Relaxed surfaces of TiHfO4 (P2/c)

Miller indices refer to the conventional cell with roughly a = 4.8 Å, b = 5.6 Å, c = 5.1 Å, beta = 90.8°. A slab's termination, or an adsorbate's site, needn't be the most stable one. Unless it was free, the lattice is the bulk crystal's, which may come from another functional.

A (11-1) slab (8 Hf, 32 O and 8 Ti atoms), relaxed in r2SCAN:
48
Lattice="6.7584 0 0 -3.1817 6.576 0 0 0 26.2219" pbc="T T F"
O 1.93 4.8 7.591
O 4.345 2.839 7.81
O -0.919 5.226 7.878
O 0.525 2.268 8.348
Ti 0.879 5.905 8.53
O 2.756 0.952 8.621
Hf 2.469 3.058 8.61
Ti -1.055 3.487 8.707
Hf 0.915 0.096 8.85
O 5.577 0.249 9.328
O 4.175 4.701 9.613
O 0.563 4.637 9.829
O 5.414 2.752 10.568
O 2.535 2.934 10.621
O 0.99 0.647 10.805
Hf 5.738 0.915 11.353
Ti 4.084 4.078 11.407
O 3.75 0.277 11.482
Hf 0.791 4.623 11.837
O 2.709 5.324 11.778
Ti 2.41 1.474 11.901
O -1.236 4.856 12.339
O 0.777 2.722 12.568
O 3.701 2.685 12.775
O 5.845 0.878 13.446
O 2.009 0.84 13.654
O 0.841 5.282 13.883
Ti 0.376 2.089 14.321
O 3.655 4.815 14.444
Hf -1.186 5.516 14.385
O -0.963 3.286 14.74
Ti 2.279 6.061 14.815
Hf 3.807 2.648 14.869
O 1.797 2.916 15.417
O 0.252 0.629 15.601
O 4.131 0.811 15.654
O -0.958 5.502 16.393
O 2.189 5.438 16.609
O 3.968 3.314 16.894
Hf 1.872 3.467 17.372
Ti 3.842 0.076 17.514
Hf 0.318 0.505 17.612
O 0.031 2.611 17.601
Ti -1.274 4.233 17.692
O 2.261 1.295 17.874
O 0.524 4.913 18.344
O 5.2 0.724 18.411
O -2.325 5.339 18.631

A (111) slab (8 Hf, 32 O and 8 Ti atoms), relaxed in r2SCAN:
48
Lattice="7.1136 0 0 3.3692 6.4819 0 0 0 26.1719" pbc="T T F"
O 3.515 5.865 7.527
O 5.839 3.691 7.95
O 7.954 5.572 7.96
O 2.459 3.316 8.455
Ti 7.567 3.933 8.537
Hf 5.977 0.453 8.569
Hf 4.181 4.486 8.723
O 7.606 1.816 8.784
Ti 2.308 1.516 9.211
O 4.276 1.539 9.381
O 5.468 6.118 9.536
O 9.853 5.788 10.076
O 7.325 4.151 10.381
O 4.615 3.865 10.774
O 2.324 1.965 10.99
Ti 4.363 2.131 11.323
Hf 5.941 5.47 11.423
O 6.191 1.651 11.452
O 4.261 0.081 11.78
Hf 7.766 2.839 11.885
Ti 9.502 6.101 11.895
O 4.321 6.273 12.326
O 9.224 4.341 12.452
O 6.47 4.101 12.948
O 4.013 2.381 13.224
O 1.258 2.141 13.72
O 6.162 0.209 13.846
Ti 0.98 0.381 14.277
Hf 2.717 3.643 14.287
O 6.222 6.401 14.392
Hf 4.541 1.012 14.749
O 4.292 4.831 14.72
Ti 6.12 4.351 14.849
O 8.158 4.517 15.182
O 5.868 2.617 15.398
O 3.157 2.331 15.791
O 0.63 0.694 16.096
O 5.015 0.364 16.636
O 6.207 4.943 16.791
Ti 8.175 4.966 16.961
Hf 6.302 1.996 17.449
O 2.877 4.666 17.388
Ti 2.916 2.549 17.635
Hf 4.506 6.029 17.603
O 8.023 3.166 17.717
O 2.529 0.91 18.212
O 4.644 2.791 18.222
O 6.967 0.617 18.645

A (110) slab (6 Hf, 24 O and 6 Ti atoms), relaxed in r2SCAN:
36
Lattice="5.0403 0 0 0.2444 7.3012 0 0 0 24.9471" pbc="T T F"
O 1.647 1.718 7.125
O 1.235 5.216 7.071
Ti 1.223 3.458 7.737
Hf 1.648 7.095 7.736
O 4.596 3.045 8.171
O 3.406 6.59 8.327
O 0.443 0.109 9.426
O 2.067 3.753 9.394
Hf 3.843 2.892 9.993
Ti 4.025 6.592 10.042
O 2.915 1.113 10.287
O 4.699 4.841 10.258
O 0.513 2.403 11.092
O 2.432 6.138 11.074
Ti 1.295 0.721 11.275
Hf 1.332 4.467 11.379
O 4.987 7.039 11.829
O 3.016 3.416 11.943
O 2.025 0.78 13.004
O 0.298 4.458 13.118
Hf 3.953 7.03 13.568
Ti 3.746 3.474 13.672
O 4.528 1.792 13.855
O 2.853 5.358 13.873
O 2.125 3.082 14.661
O 0.585 6.656 14.689
Ti 1.26 4.905 14.905
Hf 1.198 1.303 14.954
O 4.597 4.087 15.521
O 2.974 0.442 15.554
O 1.879 4.907 16.62
O 0.445 1.151 16.776
Ti 3.817 0.738 17.21
Hf 3.636 4.402 17.211
O 3.393 2.478 17.822
O 4.049 6.281 17.877

A (011) slab (6 Hf, 24 O and 6 Ti atoms), relaxed in r2SCAN:
36
Lattice="4.7681 0 0 -0.2583 7.4813 0 0 0 26.0517" pbc="T T F"
O 1.158 1.077 7.445
O 3.312 5.969 7.81
Ti 4.446 7.368 8.089
O 1.345 3.871 8.329
Hf 1.997 2.146 8.933
O 3.647 0.882 9.147
Hf 2.231 5.28 9.33
O 0.716 6.776 9.489
O 3.352 3.584 9.974
O 0.896 1.907 10.55
Ti 4.643 0.177 11.012
O 3.173 6.247 11.036
O 0.999 4.625 11.174
Ti 4.497 3.277 11.396
O 3.569 1.473 11.853
O 0.883 7.296 12.289
Hf 2.057 5.462 12.7
O 3.426 3.997 12.82
O 0.825 2.776 13.232
Hf 2.194 1.311 13.352
O 3.11 6.959 13.762
O 0.682 5.3 14.198
Ti 4.523 3.497 14.656
O 3.252 2.148 14.877
O 1.078 0.527 15.016
Ti 4.377 6.596 15.039
O 3.355 4.866 15.502
O 0.899 3.19 16.078
O 3.277 7.479 16.563
Hf 2.02 1.494 16.722
O 0.605 5.892 16.904
Hf 2.254 4.628 17.119
O 2.907 2.902 17.722
Ti 4.315 6.887 17.962
O 0.939 0.805 18.241
O 3.093 5.697 18.607
